Relaxed structures from a DFT study of the aqueous equilibrium [Zr(OH)4(H2O)2] + H2PO2⁻ + H⁺ ⇌ [Zr(H2PO2)(OH)3(H2O)2] + H2O; ligand, in any protonation state: hypophosphite

They can include metastable forms and fragments. Learned potentials proposed many of the starting structures.

A dissolved species (9 H, 7 O, 1 P and 1 Zr atoms, singlet), relaxed in B3LYP-D4 in a continuum of water:
18
pbc="F F F"
Zr -0.445 -1.021 0.309
O -1.062 1.005 -0.015
P -0.561 2.459 -0.053
O 0.868 2.652 0.394
H -1.447 3.216 0.734
H -0.747 2.929 -1.365
O -1.252 -1.092 2.139
O 0.53 -0.594 -1.802
O 0.796 -2.593 0.448
O -1.924 -1.896 -0.722
O 1.459 0.117 1.015
H -1.855 -0.439 2.521
H -1.955 -2.076 -1.672
H 1.204 -1.225 -2.102
H 2.314 -0.208 0.694
H 1.747 -2.616 0.617
H 1.427 1.094 0.825
H 0.904 0.288 -1.964

A dissolved species (7 H, 6 O, 1 P and 1 Zr atoms, singlet), relaxed in B3LYP-D4 in a continuum of water:
15
pbc="F F F"
Zr 0.232 0.777 0.842
O -0.894 0.134 -0.845
P -1.097 -1.017 -1.85
O -0.045 -2.097 -1.783
H -1.156 -0.437 -3.128
H -2.382 -1.541 -1.623
O -1.314 0.655 2.089
O 0.44 2.634 0.156
O 1.454 -0.964 0.09
O 1.669 0.812 2.21
H 1.979 -1.503 0.703
H -0.168 3.02 -0.493
H 2.484 0.342 2.427
H -2.233 0.745 1.795
H 1.031 -1.56 -0.591

A dissolved species (9 H, 7 O, 1 P and 1 Zr atoms, singlet), relaxed in B3LYP-D4 in a continuum of water:
18
pbc="F F F"
Zr 0.531 -0.862 -0.484
O -0.588 -0.534 1.315
P -1.659 0.367 1.955
O -2.292 1.368 1.02
H -2.625 -0.485 2.518
H -1.058 1.011 3.051
O 1.448 -0.398 -2.204
O 1.991 -1.912 0.396
O -0.619 -2.381 -1.087
O -0.987 0.738 -1.227
O 1.615 1.08 0.322
H -0.623 1.487 -1.725
H 1.282 0.315 -2.835
H 2.005 1.686 -0.329
H 2.788 -1.584 0.835
H -0.822 -2.653 -1.993
H 1.159 1.641 0.969
H -1.547 1.118 -0.495

A dissolved species (9 H, 7 O, 1 P and 1 Zr atoms, singlet), relaxed in B3LYP-D4 in a continuum of water:
18
pbc="F F F"
Zr -0.335 -1.016 -0.53
O 1.058 0.616 -0.666
P 1.632 1.78 0.158
O 1.501 1.629 1.654
H 1.003 2.958 -0.284
H 2.978 1.923 -0.223
O -1.808 0.745 0.089
O -1.709 -2.272 0.175
O 0.178 -0.691 1.705
O -1.065 -0.716 -2.372
O 1.106 -2.37 -0.861
H -0.77 -0.059 -3.018
H 1.946 -2.204 -1.311
H -1.571 1.246 0.887
H -2.291 -2.354 0.941
H -0.529 -0.794 2.36
H 0.646 0.168 1.896
H -1.97 1.412 -0.598

A dissolved species with 12 outer waters (33 H, 19 O, 1 P and 1 Zr atoms, singlet), relaxed in B3LYP-D4 in a continuum of water:
54
pbc="F F F"
Zr -0.597 -1.516 0.798
O -1.807 -0.49 2.287
P -3.125 0.279 2.395
O -3.61 0.923 1.106
H -4.11 -0.599 2.877
H -2.968 1.254 3.392
O 0.511 -1.83 -0.864
O 0.579 -2.558 2.017
O -2.089 -2.812 0.458
O -1.707 -0.038 -0.672
O 0.603 0.395 1.149
H -1.124 0.612 -1.141
H 0.341 -1.548 -1.785
H 1.237 0.692 0.442
H 1.557 -2.575 1.981
H -2.745 -2.664 -0.251
H 0.173 1.227 1.501
H -2.401 0.468 -0.192
O -0.437 2.641 2.094
H -1.152 2.976 1.494
H 0.236 3.337 2.107
O 4.056 2.066 1.356
H 3.865 2.92 1.773
H 3.683 1.387 1.974
O 3.131 -1.6 -3.694
H 3.652 -0.93 -4.161
H 2.206 -1.259 -3.708
O -2.531 3.357 0.491
H -2.278 3.321 -0.444
H -3.001 2.504 0.66
O 3.414 -2.345 1.664
H 3.495 -2.126 0.706
H 4.096 -3.007 1.85
O 2.416 1.203 -0.676
H 3.022 1.643 -0.031
H 2.792 0.296 -0.813
O -3.655 -1.821 -1.766
H -2.919 -1.188 -1.65
H -4.404 -1.371 -1.311
O 0.06 1.519 -2.031
H 0.925 1.57 -1.558
H -0.118 2.405 -2.38
O -5.557 -0.412 -0.296
H -6.072 0.233 -0.803
H -4.899 0.123 0.209
O 3.129 -1.42 -0.9
H 2.151 -1.627 -0.854
H 3.347 -1.558 -1.849
O 2.857 0.106 2.863
H 3.188 -0.762 2.54
H 1.99 0.188 2.414
O 0.48 -0.778 -3.478
H 0.291 0.122 -3.12
H -0.177 -0.933 -4.172

A dissolved species with 12 outer waters (33 H, 19 O, 1 P and 1 Zr atoms, singlet), relaxed in B3LYP-D4 in a continuum of water:
54
pbc="F F F"
Zr -0.271 -0.997 0.957
O -1.538 -0.656 2.638
P -2.734 0.173 3.136
O -3.329 1.119 2.116
H -3.702 -0.737 3.59
H -2.314 0.87 4.28
O 0.802 -0.563 -0.714
O 1.038 -2.237 1.891
O -1.434 -2.426 0.155
O -1.677 0.584 0.033
O 0.832 0.794 1.813
H -1.214 1.431 -0.237
H 0.79 0.294 -1.164
H 1.371 1.348 1.19
H 1.614 -1.952 2.615
H -1.426 -2.668 -0.796
H 0.451 1.429 2.481
H -2.403 0.845 0.651
O 4.553 -1.229 0.095
H 5.426 -1.57 -0.151
H 3.952 -2.021 0.083
O -0.459 2.793 -0.769
H 0.49 2.696 -0.525
H -0.508 2.568 -1.731
O -0.161 2.635 3.479
H 0.517 3.298 3.678
H -0.786 3.076 2.848
O -1.237 -2.847 -2.61
H -0.249 -2.862 -2.651
H -1.546 -3.62 -3.105
O 2.813 -3.331 0.081
H 2.152 -2.992 0.735
H 2.378 -3.203 -0.79
O -4.111 -1.783 0.45
H -3.151 -2.004 0.367
H -4.124 -0.827 0.602
O -2.284 -0.251 -2.582
H -2.182 -0.041 -1.629
H -1.931 -1.163 -2.672
O 3.764 0.839 -1.49
H 3.268 0.473 -2.238
H 4.035 0.051 -0.951
O -1.964 3.528 1.638
H -2.519 2.728 1.778
H -1.519 3.374 0.781
O -0.701 1.854 -3.35
H -1.227 1.036 -3.156
H 0.15 1.533 -3.686
O 1.454 -2.579 -2.288
H 2.017 -2.297 -3.024
H 1.256 -1.752 -1.759
O 2.147 2.345 0.048
H 2.755 1.813 -0.535
H 2.676 3.081 0.392
